Orthorhombic In2MnTeO8 from first principles

The starting structure is a guess, made by putting other elements into a known structure and scaling its cell.

The geometry is from r2SCAN (our DFT code, 500 eV cutoff) under symmetry constraints. Single-point runs followed with the hybrid HSE06 (our DFT code).

Computing times, on virtual CPUs of a shared Intel Xeon server
Method | k-points | One run
r2SCAN (our DFT code) | 5×5×4 | 2 min on 1 CPU
r2SCAN (VASP) | 5×5×4 | not given
r2SCAN+rVV10 (our DFT code) | 5×5×4 | 43 s on 1 CPU
HSE06 (our DFT code) | 3×3×2 | 58 s on 1 CPU
HISS (our DFT code) | 3×3×2 | 57 s on 1 CPU
PBEsol+DMFT (w2dynamics) | 8×8×6 | not given
One run is the wall time to compute the 12-atom cell from scratch, at fixed geometry with those k-points, plus any analysis of its bands, orbitals and charges, which differs between methods. DMFT's k-points and times are for primitive cells, which can have fewer atoms, and one run covers its bands and all the iterations of its loop.

Spin-orbit coupling is left out of the properties listed below, though the crystal holds Te. The formation energy's elemental references include antiferromagnetic fcc Mn. Bulk In2MnTeO8 was computed with parallel spins. At its relaxed geometry under PBEsol, the lower of two antiparallel starts ends within 15 meV per magnetic atom, so the true order is left open.

Property | Method and value
Band gap (eV) | r2SCAN gives 1.02, HSE06 gives 2.16
Formation energy (eV/atom) | r2SCAN gives −1.592
Spin moment per atom (μB) | r2SCAN gives 0.25, HSE06 gives 0.25
Volume per atom (Å³) | r2SCAN gives 11.70

In r2SCAN the valence edge is mainly O p and Mn d; the conduction edge is mainly Mn d and O p. In VASP, r2SCAN gives a band gap of 0.93 eV. GAM typically makes a semiconductor's gap 0.7 eV too narrow. GAM in the program VASP disagrees on the band gap, giving 0.14 eV. PBEsol in our DFT code disagrees on the band gap, giving 0.25 eV. Dynamical mean-field theory (PBEsol+DMFT in w2dynamics; U = 6.8 eV and J = 0.76 eV on Mn d; a static U of 8 eV on O p and 2 eV on Te p) describes the paramagnet at 600 K. Such results depend on U and J, and a gap is typically 0.6 eV off. The paramagnet is an insulator, whose states are 65% Mn d just below the gap and 62% just above. It has a gap of about 1.7 eV and unscreened d moments of up to 3.0 μB.

At 0 K, PBEsol in our DFT code finds no imaginary vibration at the zone centre, though the machine-learned potential PET-OMat-S finds a vibration that is very soft or unstable.

The crystal is orthorhombic (Cmmm). Its primitive cell in fractional coordinates:
a, b, c = 4.765, 4.765, 6.194 Å; α, β, γ = 90°, 90°, 92.87°
O 0.2809 0.2809 0
O 0.7191 0.7191 0
O 0.2901 0.2901 0.5
O 0.7099 0.7099 0.5
O 0.8227 0.1773 0.2538
O 0.1773 0.8227 0.7462
O 0.1773 0.8227 0.2538
O 0.8227 0.1773 0.7462
Mn 0 0 0
In 0.5 0.5 0.2422
In 0.5 0.5 0.7578
Te 0 0 0.5